Relaxed point defects in LiInMgBeTe4 (I-4)

Each is one defect in a periodic cell, named by the atoms that it adds and removes. Nearby atoms may have rearranged, and its site needn't be the most stable one. Unless it was free, the lattice is the bulk crystal's, which may come from another functional.

One Te vacancy (Be6In6Li6Mg6Te23, charge +2), relaxed in r2SCAN+rVV10:
47
Lattice="3.1245 -9.3736 -6.1075 3.1245 9.3736 -6.1075 9.3736 -3.1245 6.1075" pbc="T T T"
Mg 6.216 -3.139 -9.307
Be 9.714 -0.445 -8.761
Mg 5.826 3.519 -8.784
Te 4.458 -4.755 -7.789
Te 7.909 -1.542 -7.736
Te 4.505 1.392 -7.743
In 6.598 -5.843 -6.506
Li 9.368 -3.151 -6.066
Li 3.145 -3.056 -6.139
In 6.291 0.037 -6.057
In 12.512 -0.02 -6.057
In 6.257 6.232 -6.074
Te 13.941 -4.476 -4.502
Te 4.793 -1.732 -4.499
Te 11.026 -1.744 -4.469
Te 7.772 1.757 -4.479
Te 4.796 4.45 -4.511
Te 7.703 -4.551 -4.383
Mg 9.42 -6.351 -3.052
Be 12.452 -3.153 -3.074
Be 6.204 -3.083 -3.057
Mg 3.09 -0.022 -3.104
Be 6.297 3.111 -3.089
Mg 9.385 -0.003 -3.025
Mg 9.385 6.242 -3.036
Te 11.074 -4.599 -1.653
Te 4.908 1.602 -1.687
Te 11.127 -10.807 -1.62
Te 7.616 -7.956 -1.607
Te 4.881 -4.591 -1.623
Te 1.415 -1.669 -1.611
Te 7.614 -1.665 -1.64
Te 11.145 1.672 -1.643
Te 7.61 4.589 -1.628
Li 12.409 6.176 -0.092
Li 6.26 -6.255 -0.004
In 9.342 -3.139 -0.013
Li 6.298 0.01 0.009
Li 12.472 -0.04 -0.028
In 9.39 3.131 -0.041
Te 10.796 -7.517 1.553
Te 7.88 -4.847 1.624
Te 4.605 -1.365 1.607
Te 10.832 -1.407 1.599
Te 7.962 1.371 1.597
Be 9.336 -6.198 3.046
Be 9.383 -0.048 2.997

One Mg vacancy (Be6In6Li6Mg5Te24, charge -2), relaxed in r2SCAN+rVV10:
47
Lattice="3.1245 -9.3736 -6.1075 3.1245 9.3736 -6.1075 9.3736 -3.1245 6.1075" pbc="T T T"
Mg 6.275 -3.139 -9.167
Te 4.602 1.53 -7.906
Te 4.536 -4.797 -7.714
Te 7.981 -1.46 -7.735
In 6.145 0.054 -6.199
Li 3.193 3.06 -6.199
Li 9.371 -3.116 -6.12
Li 3.188 -9.301 -6.019
In 6.2 -6.346 -6.021
Te 7.724 -4.512 -4.497
Te 13.955 -4.522 -4.466
Te 4.805 -1.731 -4.491
Te 11.05 -1.743 -4.499
Te 7.698 1.73 -4.521
Te 4.812 4.526 -4.528
Te 4.728 -7.889 -4.317
Be 6.212 -9.361 -3.113
Mg 3.123 -0.026 -3.05
Mg 9.379 0.002 -3.098
Be 6.25 3.123 -3.091
Mg 9.343 -6.247 -3.028
Be 6.233 -3.161 -3.023
Be 12.513 -3.093 -2.999
Te 4.772 -4.651 -1.811
Te 11.111 -10.808 -1.591
Te 7.633 -7.936 -1.614
Te 11.117 -4.603 -1.607
Te 7.65 -1.656 -1.64
Te 1.363 -1.64 -1.595
Te 4.86 1.674 -1.641
Te 11.106 1.671 -1.647
Te 7.641 4.582 -1.64
Li 6.177 -6.176 -0.098
In 3.222 -3.173 -0.113
In 9.376 -3.124 0.003
Li 6.242 -0.002 -0.009
In 9.387 3.117 0.001
In 9.432 -9.254 0.092
Li 12.437 -6.317 0.085
Te 7.887 -4.853 1.614
Te 4.579 -1.396 1.612
Te 10.854 -1.373 1.62
Te 7.909 1.387 1.643
Te 10.9 -7.704 1.804
Be 9.405 -6.242 3.003
Mg 6.259 -3.088 3.059
Be 9.385 -0.002 3.076

One Be vacancy (Be5In6Li6Mg6Te24, charge -2), loosely relaxed in r2SCAN+rVV10:
47
Lattice="3.1245 -9.3736 -6.1075 3.1245 9.3736 -6.1075 9.3736 -3.1245 6.1075" pbc="T T T"
Mg 6.284 -3.196 -9.225
Be 9.375 -0.039 -9.165
Mg 6.228 3.131 -9.087
Te 8.018 -1.533 -7.76
Te 4.504 -4.788 -7.717
Te 4.525 1.435 -7.661
In 6.24 -6.358 -6.127
Li 9.441 -3.198 -6.133
Li 15.613 -3.12 -6.104
In 6.377 -0.024 -6.08
In 12.495 -0.007 -6.109
Li 9.299 3.059 -6.077
Li 3.161 3.206 -6.073
In 6.135 6.266 -6.077
Te 7.674 -4.538 -4.497
Te 11.063 -1.757 -4.463
Te 4.79 -1.745 -4.493
Te 4.838 4.519 -4.461
Te 4.741 -7.995 -4.416
Te 13.999 -4.499 -4.421
Te 7.687 1.699 -4.436
Mg 9.371 -6.254 -3.096
Be 6.231 -3.14 -3.058
Mg 9.37 0.028 -3.12
Be 12.464 3.133 -3.059
Be 12.532 -3.116 -3.021
Mg 3.169 0.027 -3.011
Mg 9.324 6.242 -2.999
Te 1.361 -1.624 -1.678
Te 4.826 1.712 -1.672
Te 7.672 4.555 -1.661
Te 11.119 -10.818 -1.646
Te 7.636 -7.913 -1.636
Te 11.09 -4.581 -1.629
Te 4.831 -4.549 -1.592
Te 7.634 -1.655 -1.647
Te 11.109 1.668 -1.629
Li 6.186 0.062 -0.06
Li 12.492 -6.247 -0.001
In 9.348 -3.105 0.01
In 9.385 3.239 -0.036
Te 10.83 -7.638 1.641
Te 7.88 -4.857 1.614
Te 4.594 -1.37 1.6
Te 10.841 -1.378 1.623
Te 7.943 1.416 1.586
Be 9.38 0.032 3.037

One Be vacancy (Be5In6Li6Mg6Te24, charge -1, atomic moments summing to 0.6 μB), relaxed in r2SCAN+rVV10:
47
Lattice="3.1245 -9.3736 -6.1075 3.1245 9.3736 -6.1075 9.3736 -3.1245 6.1075" pbc="T T T"
Mg 6.287 -3.186 -9.16
Be 9.374 -0.033 -9.151
Mg 6.227 3.127 -9.102
Te 4.498 -4.79 -7.715
Te 8.034 -1.527 -7.728
Te 4.525 1.428 -7.678
In 6.221 -6.351 -6.109
Li 9.445 -3.222 -6.125
Li 15.606 -3.114 -6.1
In 6.352 -0.014 -6.076
In 12.494 -0.005 -6.099
Li 9.329 3.091 -6.095
In 6.201 6.256 -6.079
Te 7.677 -4.542 -4.498
Te 11.057 -1.766 -4.468
Te 4.789 -1.739 -4.489
Te 7.701 1.735 -4.457
Te 4.787 4.482 -4.505
Te 4.742 -8.008 -4.415
Te 14.012 -4.505 -4.413
Mg 9.365 -6.257 -3.083
Be 6.237 -3.134 -3.066
Mg 9.371 0.02 -3.09
Be 12.481 3.129 -3.051
Be 12.524 -3.127 -3.016
Mg 3.149 0.014 -3.011
Mg 9.359 6.262 -3.011
Te 4.808 1.776 -1.732
Te 7.686 4.545 -1.708
Te 11.123 -10.805 -1.64
Te 7.633 -7.918 -1.627
Te 4.848 -4.562 -1.61
Te 11.091 -4.586 -1.631
Te 7.627 -1.652 -1.65
Te 1.362 -1.645 -1.64
Te 11.103 1.685 -1.62
Li 6.186 0.089 -0.085
Li 12.487 -6.242 0.005
In 9.352 -3.11 0.002
Li 12.491 0.001 0.006
In 9.383 3.244 -0.008
Te 10.833 -7.636 1.644
Te 7.898 -4.855 1.622
Te 4.599 -1.354 1.6
Te 10.824 -1.386 1.632
Te 7.928 1.414 1.579
Be 9.373 0.036 3.038

One In vacancy (Be6In5Li6Mg6Te24, charge -3), relaxed in r2SCAN+rVV10:
47
Lattice="3.1245 -9.3736 -6.1075 3.1245 9.3736 -6.1075 9.3736 -3.1245 6.1075" pbc="T T T"
Li 6.255 -0.005 -12.2
Mg 6.379 -2.977 -9.069
Be 9.363 -0.119 -9.148
Mg 6.131 2.983 -9.038
Te 4.532 -4.743 -7.762
Te 7.921 -1.266 -7.666
Te 4.573 1.288 -7.631
Li 9.255 -3.008 -6.193
Li 3.206 3.036 -6.182
In 6.234 -6.268 -6.125
In 12.472 0.024 -6.081
In 6.259 6.198 -6.119
Li 3.216 -3.036 -6.033
Li 9.28 3.011 -6.019
Te 4.971 -1.672 -4.581
Te 7.527 1.659 -4.569
Te 4.8 -7.989 -4.468
Te 7.7 -4.528 -4.49
Te 13.941 -4.48 -4.45
Te 10.972 -1.706 -4.496
Te 4.766 4.538 -4.454
Mg 3.27 -0.126 -3.171
Mg 9.243 0.122 -3.169
Mg 9.382 -6.238 -3.072
Be 6.117 -3.139 -3.108
Be 6.357 3.118 -3.113
Mg 9.37 6.24 -3.056
Be 12.494 -2.979 -3.011
Be 12.517 3.105 -3.049
Te 7.655 -7.91 -1.663
Te 7.636 -1.699 -1.668
Te 4.857 1.688 -1.668
Te 11.112 -10.816 -1.627
Te 4.849 -4.665 -1.624
Te 11.101 -4.578 -1.637
Te 1.413 -1.654 -1.641
Te 11.114 1.635 -1.638
Te 7.625 4.632 -1.588
Li 6.274 0.012 -0.078
In 9.368 -3.108 -0.007
In 9.427 3.172 -0.024
Te 10.877 -7.642 1.635
Te 7.914 -4.885 1.627
Te 4.639 -1.395 1.566
Te 7.942 1.395 1.594
Te 10.863 -1.411 1.653
Be 9.408 0.014 3.047

One In vacancy (Be6In5Li6Mg6Te24, charge -2, atomic moments summing to 0.6 μB), relaxed in r2SCAN+rVV10:
47
Lattice="3.1245 -9.3736 -6.1075 3.1245 9.3736 -6.1075 9.3736 -3.1245 6.1075" pbc="T T T"
Be 9.342 -0.058 -9.159
Mg 6.318 -3.01 -9.117
Mg 6.178 3.022 -9.079
Te 4.52 -4.744 -7.758
Te 7.844 -1.236 -7.702
Te 4.663 1.235 -7.672
Li 9.254 -2.982 -6.158
Li 3.234 3.003 -6.164
In 6.246 -6.235 -6.124
In 6.255 6.212 -6.119
Li 3.237 -3.025 -6.033
Li 9.258 2.992 -6.03
Te 4.999 -1.622 -4.556
Te 4.799 -7.969 -4.494
Te 7.708 -4.504 -4.483
Te 13.939 -4.493 -4.498
Te 11.008 -1.697 -4.473
Te 7.498 1.606 -4.542
Te 4.771 4.53 -4.46
Mg 9.381 -6.238 -3.071
Be 6.168 -3.109 -3.082
Mg 3.249 -0.101 -3.141
Mg 9.264 0.102 -3.128
Be 6.304 3.095 -3.097
Be 12.521 -3.046 -3.031
Be 12.514 3.099 -3.047
Te 7.646 -7.906 -1.652
Te 11.115 -10.815 -1.641
Te 4.858 -4.635 -1.625
Te 11.117 -4.585 -1.636
Te 1.409 -1.658 -1.646
Te 7.644 -1.69 -1.632
Te 11.128 1.622 -1.626
Te 4.848 1.687 -1.642
Te 7.607 4.628 -1.623
In 9.368 -9.348 0.015
In 9.37 -3.134 0.004
Li 0.011 0.001 -0.008
Li 6.252 0.006 -0.048
In 9.394 3.151 -0.038
Te 10.882 -7.63 1.632
Te 7.9 -4.908 1.627
Te 4.602 -1.389 1.602
Te 10.864 -1.416 1.646
Te 7.93 1.389 1.598
Mg 6.253 -3.131 3.042
Be 9.407 0.014 3.039

One interstitial Te atom (Be6In6Li6Mg6Te25, charge -2), loosely relaxed in r2SCAN+rVV10:
49
Lattice="3.1245 -9.3736 -6.1075 3.1245 9.3736 -6.1075 9.3736 -3.1245 6.1075" pbc="T T T"
Mg 6.119 -3.031 -9.082
Be 9.461 -0.038 -9.089
Mg 6.242 3.117 -9.125
Te 4.537 -4.892 -7.662
Te 8.089 -1.504 -7.642
Te 4.478 1.719 -7.469
Li 3.24 -3.078 -6.183
In 6.318 0.059 -6.165
In 12.503 -0.062 -6.067
Li 9.385 3.13 -6.071
In 6.274 -6.289 -6.013
Li 9.457 -3.194 -6.028
Te 12.466 -6.281 -4.465
Te 4.914 -1.763 -4.522
Te 7.641 1.844 -4.485
Te 4.618 4.667 -4.523
Te 4.845 -8.033 -4.373
Te 7.826 -4.616 -4.403
Te 11.016 -1.722 -4.398
Te 14.227 -4.011 -4.139
Mg 3.242 0.013 -3.151
Be 6.322 -3.204 -3.066
Be 6.128 3.339 -3.147
Mg 9.644 -6.278 -2.994
Mg 9.381 0.134 -3.041
Be 12.561 -2.856 -2.848
Te 11.329 1.698 -1.859
Te 1.518 -1.66 -1.757
Te 7.538 4.726 -1.777
Te 7.663 -1.704 -1.695
Te 4.84 1.756 -1.692
Te 4.885 -4.598 -1.618
Te 7.664 -7.896 -1.546
Te 11.178 -4.443 -1.51
Te 11.129 -11.124 -1.363
In 8.484 2.081 -0.896
Li 6.318 0.058 -0.188
In 3.13 -3.107 -0.001
In 9.368 -3.055 0.046
Li 0.233 -0.179 0.049
Li 12.241 0.228 0.101
Te 11.003 -7.651 1.478
Te 7.968 -4.858 1.614
Te 4.631 -1.345 1.552
Te 10.81 -1.366 1.723
Te 7.541 0.756 2.09
Be 9.548 -6.278 2.896
Mg 6.266 -3.133 3.031
Be 9.309 -0.268 3.331

One interstitial Te atom (Be6In6Li6Mg6Te25, charge -1, atomic moments summing to 0.5 μB), loosely relaxed in r2SCAN+rVV10:
49
Lattice="3.1245 -9.3736 -6.1075 3.1245 9.3736 -6.1075 9.3736 -3.1245 6.1075" pbc="T T T"
Be 9.452 -0.017 -9.082
Mg 6.263 3.134 -9.113
Mg 6.199 -3.031 -9.012
Te 4.521 -4.874 -7.659
Te 8.119 -1.475 -7.594
Te 4.502 1.724 -7.454
Li 3.2 -3.098 -6.131
In 12.511 -0.051 -6.073
In 6.3 0.042 -6.124
Li 9.382 3.107 -6.1
In 6.227 6.241 -6.108
In 6.271 -6.273 -6.015
Li 9.455 -3.233 -6.021
Te 4.891 -1.769 -4.497
Te 7.651 1.827 -4.476
Te 4.603 4.644 -4.514
Te 4.844 -8.015 -4.376
Te 12.578 -6.182 -4.438
Te 7.813 -4.6 -4.394
Te 11.086 -1.805 -4.447
Te 14.314 -3.985 -4.084
Mg 9.387 0.007 -3.191
Be 6.102 3.279 -3.169
Mg 3.208 -0.019 -3.105
Mg 9.649 -6.278 -3.035
Be 6.326 -3.169 -3.048
Be 12.595 -2.863 -2.815
Te 11.22 1.6 -1.885
Te 7.519 4.688 -1.809
Te 1.449 -1.684 -1.722
Te 7.687 -1.661 -1.681
Te 4.844 1.738 -1.677
Te 7.706 -7.887 -1.577
Te 4.896 -4.577 -1.606
Te 11.184 -4.457 -1.511
Te 11.127 -11.057 -1.427
In 8.639 2.278 -0.808
Li 6.184 -0.039 -0.185
In 9.384 -3.06 0.049
Li 0.21 -0.106 0.021
Li 12.249 0.191 0.099
Te 10.938 -7.65 1.549
Te 7.931 -4.853 1.596
Te 4.577 -1.38 1.582
Te 10.831 -1.382 1.727
Te 7.584 0.802 1.9
Be 9.454 -6.256 2.92
Mg 6.269 -3.118 3.021
Be 9.319 -0.214 3.25

One interstitial In atom (Be6In7Li6Mg6Te24, charge +3), loosely relaxed in r2SCAN+rVV10:
49
Lattice="3.1245 -9.3736 -6.1075 3.1245 9.3736 -6.1075 9.3736 -3.1245 6.1075" pbc="T T T"
Mg 6.307 -3.109 -9.214
Be 9.38 -0.003 -9.154
Mg 6.214 3.152 -9.134
Te 4.463 -4.676 -7.777
Te 7.999 -1.472 -7.767
Te 4.503 1.454 -7.74
Li 9.397 -3.055 -6.172
In 6.268 0.006 -6.169
In 5.952 -6.268 -6.108
Li 3.16 3.086 -6.106
Li 9.379 3.138 -6.083
Li 3.127 9.359 -6.107
In 9.379 -6.246 -6
In 12.469 0.011 -6.028
Te 7.706 -4.62 -4.492
Te 4.838 -1.772 -4.524
Te 11.03 -1.8 -4.484
Te 7.717 1.709 -4.521
Te 4.803 4.529 -4.544
Te 4.719 -8.033 -4.42
Te 13.988 -4.463 -4.44
Mg 2.987 -0.218 -3.19
Be 6.251 3.121 -3.242
Mg 9.387 -0.016 -3.126
Be 12.486 -3.113 -3.035
Be 12.509 3.101 -3.035
Be 6.087 -2.898 -2.825
Mg 9.388 -6.27 -2.734
Te 7.757 4.538 -1.755
Te 11.178 1.557 -1.683
Te 4.726 1.717 -1.749
Te 11.117 -10.806 -1.55
Te 7.589 -7.953 -1.566
Te 4.904 -4.596 -1.627
Te 11.144 -4.539 -1.556
Te 1.346 -1.697 -1.587
Te 7.704 -1.639 -1.614
Li 6.208 -0.06 -0.078
Li 12.458 -6.245 0.043
In 3.164 -3.117 -0.027
In 9.677 3.126 -0.04
In 9.358 -3.144 0.067
Te 10.831 -7.616 1.644
Te 4.576 -1.336 1.599
Te 7.929 1.469 1.604
Te 7.893 -4.881 1.676
Te 10.86 -1.367 1.652
Mg 6.391 -2.925 2.913
Be 9.542 -0.179 3.268

Te in place of one Li atom (Be6In6Li5Mg6Te25, charge -1), loosely relaxed in r2SCAN+rVV10:
48
Lattice="3.1245 -9.3736 -6.1075 3.1245 9.3736 -6.1075 9.3736 -3.1245 6.1075" pbc="T T T"
Mg 6.306 2.964 -9.226
Mg 6.381 -3.166 -9.108
Be 9.4 -0.039 -9.118
Te 4.638 -4.832 -7.761
Te 4.539 1.377 -7.732
Te 8.039 -1.505 -7.644
Te 14.079 -2.377 -6.602
Li 3.2 3.157 -6.246
In 6.243 -6.4 -6.056
Li 3.159 -3.289 -6.101
In 6.234 -0.085 -6.057
Li 9.381 3.107 -6.058
Li 9.345 -3.228 -6
In 12.366 -0.238 -5.868
Te 4.8 -8.185 -4.509
Te 7.694 1.69 -4.451
Te 4.789 4.472 -4.527
Te 7.724 -4.688 -4.395
Te 4.792 -1.859 -4.439
Te 13.971 -4.559 -4.284
Te 10.81 -1.84 -4.176
Be 6.22 3.091 -3.076
Mg 9.455 -6.493 -3.031
Be 6.252 -3.266 -3.014
Mg 3.125 -0.094 -3.007
Be 12.41 -3.234 -2.921
Mg 9.236 0.012 -2.846
Te 11.133 1.714 -1.678
Te 7.566 4.668 -1.743
Te 4.818 -4.687 -1.617
Te 1.316 -1.646 -1.582
Te 4.885 1.602 -1.635
Te 7.627 -8.016 -1.502
Te 11.083 -4.746 -1.537
Te 7.536 -1.761 -1.519
In 9.526 3.45 -0.208
In 3.09 -3.118 -0.059
In 9.381 -3.172 0.03
Li 6.25 -0.003 0.092
Te 8.13 1.612 1.28
Te 11.049 -1.447 1.474
Te 10.851 -7.767 1.631
Te 4.539 -1.454 1.619
Te 7.946 -4.876 1.687
Be 9.738 0.215 2.652
Be 9.475 -6.277 3.024
Mg 6.346 -3.066 3.118
Te 7.704 -0.606 3.467

Te in place of one Li atom (Be6In6Li5Mg6Te25, charge -2, atomic moments summing to 0.6 μB), loosely relaxed in r2SCAN+rVV10:
48
Lattice="3.1245 -9.3736 -6.1075 3.1245 9.3736 -6.1075 9.3736 -3.1245 6.1075" pbc="T T T"
Mg 6.295 2.985 -9.232
Mg 6.403 -3.175 -9.092
Te 4.625 -4.838 -7.77
Te 8.051 -1.46 -7.651
Te 4.557 1.397 -7.683
Te 14.078 -2.539 -6.739
Li 3.195 3.167 -6.209
Li 3.167 -3.307 -6.059
In 6.234 -6.381 -6.046
Li 9.41 -3.144 -6.009
In 12.347 -0.233 -6.002
In 6.247 -0.083 -6.024
Li 9.385 3.07 -6.048
Te 4.713 -8.168 -4.598
Te 7.738 -4.604 -4.475
Te 4.807 4.453 -4.505
Te 4.792 -1.855 -4.411
Te 7.718 1.67 -4.405
Te 14.021 -4.527 -4.237
Te 10.832 -1.866 -4.103
Be 6.214 -9.339 -3.079
Mg 9.444 -6.411 -3.088
Be 6.269 -3.27 -3.007
Mg 3.102 -0.112 -2.967
Be 6.208 3.054 -3.044
Be 12.434 -3.225 -2.874
Mg 9.281 -0.016 -2.805
Te 7.54 -7.856 -1.671
Te 7.536 4.639 -1.724
Te 4.883 -4.747 -1.619
Te 4.876 1.572 -1.596
Te 11.147 1.733 -1.639
Te 11.108 -4.765 -1.508
Te 7.534 -1.765 -1.484
Te 1.284 -1.633 -1.525
In 9.575 3.523 -0.188
In 3.103 -3.168 -0.124
In 9.384 -3.201 0.037
Li 6.266 -0.02 0.174
Te 8.155 1.65 1.287
Te 11.051 -1.467 1.483
Te 4.471 -1.469 1.609
Te 10.867 -7.74 1.671
Te 7.937 -4.915 1.67
Be 9.717 0.198 2.647
Be 9.494 -6.267 3.045
Mg 6.279 -3.122 3.064
Te 7.685 -0.687 3.398

Te in place of one Mg atom (Be6In6Li6Mg5Te25, charge +2), relaxed in r2SCAN+rVV10:
48
Lattice="3.1245 -9.3736 -6.1075 3.1245 9.3736 -6.1075 9.3736 -3.1245 6.1075" pbc="T T T"
Mg 6.218 -3.137 -9.165
Be 9.441 -0.05 -9.069
Te 4.489 -4.797 -7.727
Te 7.994 -1.493 -7.746
Te 4.406 1.333 -7.645
In 6.325 -6.179 -6.174
In 12.446 -0.072 -6.165
Li 3.173 -3.106 -6.138
Li 9.379 -3.145 -6.122
Li 9.38 3.062 -6.076
In 6.34 -0.064 -6.049
In 6.143 6.307 -6.023
Te 4.948 -8.125 -4.574
Te 7.737 -4.51 -4.462
Te 13.965 -4.518 -4.506
Te 4.773 -1.743 -4.477
Te 11.005 -1.739 -4.477
Te 7.712 1.744 -4.459
Te 4.768 4.482 -4.464
Be 12.464 -3.176 -3.162
Te 3.132 -6.256 -3.074
Mg 9.419 -6.247 -3.054
Be 6.292 -3.083 -3.134
Mg 3.126 0.022 -3.054
Mg 9.375 6.234 -3.063
Mg 9.343 -0.012 -3.026
Be 6.25 3.125 -3.047
Be 12.411 3.169 -2.968
Te 11.117 -10.834 -1.652
Te 7.64 -7.882 -1.628
Te 11.153 -4.556 -1.612
Te 7.588 -1.691 -1.59
Te 1.376 -1.643 -1.638
Te 4.886 1.652 -1.638
Te 11.086 1.653 -1.618
Te 7.631 4.592 -1.648
Te 4.949 -4.461 -1.522
In 9.389 -3.112 0.007
Li 6.252 0.026 0.01
Li 12.459 0.049 0.019
In 9.345 3.127 -0.01
Li 12.439 6.238 -0.035
Te 10.686 -7.489 1.539
Te 7.918 -4.879 1.594
Te 4.589 -1.362 1.618
Te 10.84 -1.379 1.628
Te 7.919 1.383 1.632
Be 9.375 0.003 3.037

Te in place of one Mg atom (Be6In6Li6Mg5Te25, charge +1, atomic moments summing to 0.6 μB), loosely relaxed in r2SCAN+rVV10:
48
Lattice="3.1245 -9.3736 -6.1075 3.1245 9.3736 -6.1075 9.3736 -3.1245 6.1075" pbc="T T T"
Te 5.973 2.798 -9.489
Mg 6.238 -3.153 -9.168
Be 9.507 -0.102 -9.093
Te 8.01 -1.506 -7.75
Te 4.515 -4.8 -7.699
Te 4.372 1.289 -7.633
In 6.329 -6.22 -6.128
Li 3.166 -3.106 -6.116
Li 9.386 -3.136 -6.096
Li 15.58 -3.127 -6.082
In 6.367 -0.051 -6.054
Te 5.048 -8.235 -4.594
Te 7.731 -4.498 -4.454
Te 13.943 -4.533 -4.475
Te 4.792 -1.719 -4.482
Te 11.043 -1.727 -4.473
Te 7.739 1.778 -4.488
Te 4.804 4.514 -4.495
Be 12.424 -3.216 -3.108
Be 6.268 -3.083 -3.077
Mg 3.119 0.027 -3.056
Mg 9.379 0.02 -3.054
Be 6.256 3.139 -3.068
Mg 9.362 -6.266 -3.037
Be 12.389 3.252 -2.967
Mg 9.394 6.26 -2.993
Te 4.896 1.665 -1.654
Te 11.136 -10.801 -1.58
Te 7.62 -7.914 -1.604
Te 11.087 -4.597 -1.593
Te 4.911 -4.516 -1.636
Te 1.376 -1.608 -1.607
Te 7.631 -1.633 -1.63
Te 11.09 1.693 -1.616
Te 7.624 4.59 -1.624
In 9.369 -9.344 0.013
Li 6.237 -6.23 -0.027
In 3.118 -3.105 -0.011
In 9.359 -3.083 0.013
Li 6.261 0.026 -0.002
Li 12.479 0.076 0.006
In 9.327 3.113 0.012
Te 10.661 -7.387 1.593
Te 7.867 -4.817 1.612
Te 4.659 -1.419 1.613
Te 10.843 -1.354 1.622
Te 7.904 1.376 1.661
Be 9.382 0.006 3.07

Te in place of one Be atom (Be5In6Li6Mg6Te25, charge +4), loosely relaxed in r2SCAN+rVV10:
48
Lattice="3.1245 -9.3736 -6.1075 3.1245 9.3736 -6.1075 9.3736 -3.1245 6.1075" pbc="T T T"
Mg 6.054 -3.329 -9.217
Be 9.209 -0.16 -9.227
Te 7.953 -1.792 -7.981
Te 4.557 1.404 -7.842
Te 4.401 -4.762 -7.572
In 6.354 -0.156 -6.445
Li 15.547 -3.135 -6.086
Li 9.111 -3.055 -5.968
In 6.086 -6.119 -5.872
Li 3.192 -3.023 -5.883
In 12.57 -0.13 -5.928
Te 8.532 1.468 -5.386
Te 4.654 4.487 -4.808
Te 13.95 -4.597 -4.49
Te 11.099 -1.997 -4.51
Te 4.971 -1.502 -4.461
Te 4.703 -8.038 -4.441
Te 7.691 -4.523 -4.291
Mg 9.595 -0.112 -3.168
Mg 3.079 -6.199 -3.092
Mg 3.052 0.021 -3.145
Te 6.318 3.003 -3.112
Be 12.53 -3.28 -3.01
Be 6.303 -2.951 -3.03
Be 12.449 3.18 -3.039
Mg 9.427 -6.107 -2.852
Te 4.793 -4.416 -1.782
Te 1.313 -1.574 -1.657
Te 7.734 -1.522 -1.658
Te 11.062 -10.855 -1.591
Te 11.093 1.693 -1.613
Te 7.346 -8.222 -1.368
Te 11.163 -4.551 -1.425
Te 4.697 1.591 -1.339
Te 7.646 4.737 -1.339
Li 6.604 -5.67 -0.404
Li 12.332 -0.273 -0.206
In 3.153 -2.947 -0.145
In 9.413 -2.972 0.069
Li 6.406 -0.044 0.078
In 9.356 2.947 0.166
Te 4.582 -1.33 1.593
Te 10.756 -7.584 1.665
Te 7.921 -4.758 1.651
Te 10.813 -1.231 1.736
Te 7.779 1.381 1.846
Mg 6.24 -3.063 3.017
Be 9.315 0.025 3.206

Te in place of one Be atom (Be5In6Li6Mg6Te25, charge +2), relaxed in r2SCAN+rVV10:
48
Lattice="3.1245 -9.3736 -6.1075 3.1245 9.3736 -6.1075 9.3736 -3.1245 6.1075" pbc="T T T"
Mg 6.219 -3.105 -9.118
Mg 6.19 3.144 -9.141
Te 8.053 -1.535 -7.788
Te 4.526 -4.788 -7.718
Te 4.501 1.43 -7.745
In 6.203 -0.142 -6.246
Li 3.119 -3.135 -6.097
In 6.112 -6.198 -5.951
Li 9.247 -3.046 -5.97
Te 7.991 1.527 -4.806
Te 4.551 4.704 -4.836
Te 11.093 -1.797 -4.494
Te 4.805 -1.748 -4.481
Te 4.717 -8.011 -4.402
Te 7.707 -4.534 -4.42
Te 14.01 -4.482 -4.437
Mg 3.044 -0.038 -3.167
Be 6.24 -9.356 -3.05
Be 6.254 -3.119 -3.052
Te 6.246 3.097 -3.075
Mg 9.378 -6.254 -2.992
Be 12.497 -3.169 -3.039
Mg 9.45 -0.118 -3.025
Te 4.833 -4.55 -1.663
Te 1.304 -1.602 -1.685
Te 11.072 1.693 -1.678
Te 11.147 -10.809 -1.601
Te 7.626 -7.939 -1.616
Te 11.124 -4.598 -1.603
Te 7.635 -1.667 -1.635
Te 4.653 1.392 -1.313
Te 7.826 4.819 -1.332
Li 12.357 -0.109 -0.152
Li 6.352 -6.1 -0.139
In 3.171 -2.959 -0.15
Li 12.492 -12.48 0.009
In 9.39 -9.368 0.012
In 9.391 -3.122 -0.004
Li 6.398 -0.103 0.117
In 9.496 3.052 0.14
Te 10.818 -7.615 1.636
Te 7.9 -4.843 1.616
Te 4.565 -1.369 1.639
Te 10.82 -1.342 1.618
Te 7.927 1.395 1.691
Be 9.352 -6.237 3.017
Mg 6.338 -3.036 3.009
Be 9.387 0.003 3.085

Te in place of one Be atom (Be5In6Li6Mg6Te25, charge +3, atomic moments summing to 0.6 μB), relaxed in r2SCAN+rVV10:
48
Lattice="3.1245 -9.3736 -6.1075 3.1245 9.3736 -6.1075 9.3736 -3.1245 6.1075" pbc="T T T"
Mg 6.156 -3.219 -9.166
Be 9.294 -0.066 -9.17
Mg 6.184 3.159 -9.169
Te 8.009 -1.657 -7.864
Te 4.521 1.396 -7.809
Te 4.485 -4.791 -7.641
In 6.303 -0.106 -6.326
Li 15.571 -3.118 -6.066
Li 3.165 -3.083 -5.996
Li 9.184 -3.1 -5.976
In 12.534 -0.06 -6.006
In 6.118 -6.18 -5.902
Te 8.228 1.626 -5.073
Te 4.605 4.579 -4.856
Te 13.966 -4.557 -4.464
Te 11.083 -1.899 -4.51
Te 4.894 -1.616 -4.486
Te 4.706 -8.028 -4.401
Te 7.709 -4.553 -4.337
Be 6.29 -3.021 -3.062
Mg 9.507 -0.077 -3.139
Mg 3.068 -0.002 -3.145
Te 6.293 3.006 -3.134
Be 12.492 -3.249 -3.031
Mg 9.321 -6.256 -2.841
Te 4.799 -4.453 -1.754
Te 1.296 -1.56 -1.67
Te 7.703 -1.584 -1.666
Te 11.105 -10.832 -1.579
Te 11.088 1.696 -1.648
Te 7.484 -8.072 -1.47
Te 11.124 -4.608 -1.525
Te 7.735 4.736 -1.373
Te 4.7 1.462 -1.3
Li 6.501 -5.802 -0.314
In 3.156 -2.936 -0.161
Li 12.332 -0.214 -0.211
In 9.425 -3.034 0.018
Li 6.435 -0.101 0.11
In 9.41 2.971 0.168
Te 7.922 -4.777 1.629
Te 4.567 -1.344 1.613
Te 10.783 -7.59 1.655
Te 10.83 -1.285 1.683
Te 7.84 1.379 1.8
Be 9.337 -6.196 3.044
Mg 6.292 -3.036 3.012
Be 9.356 0.01 3.154
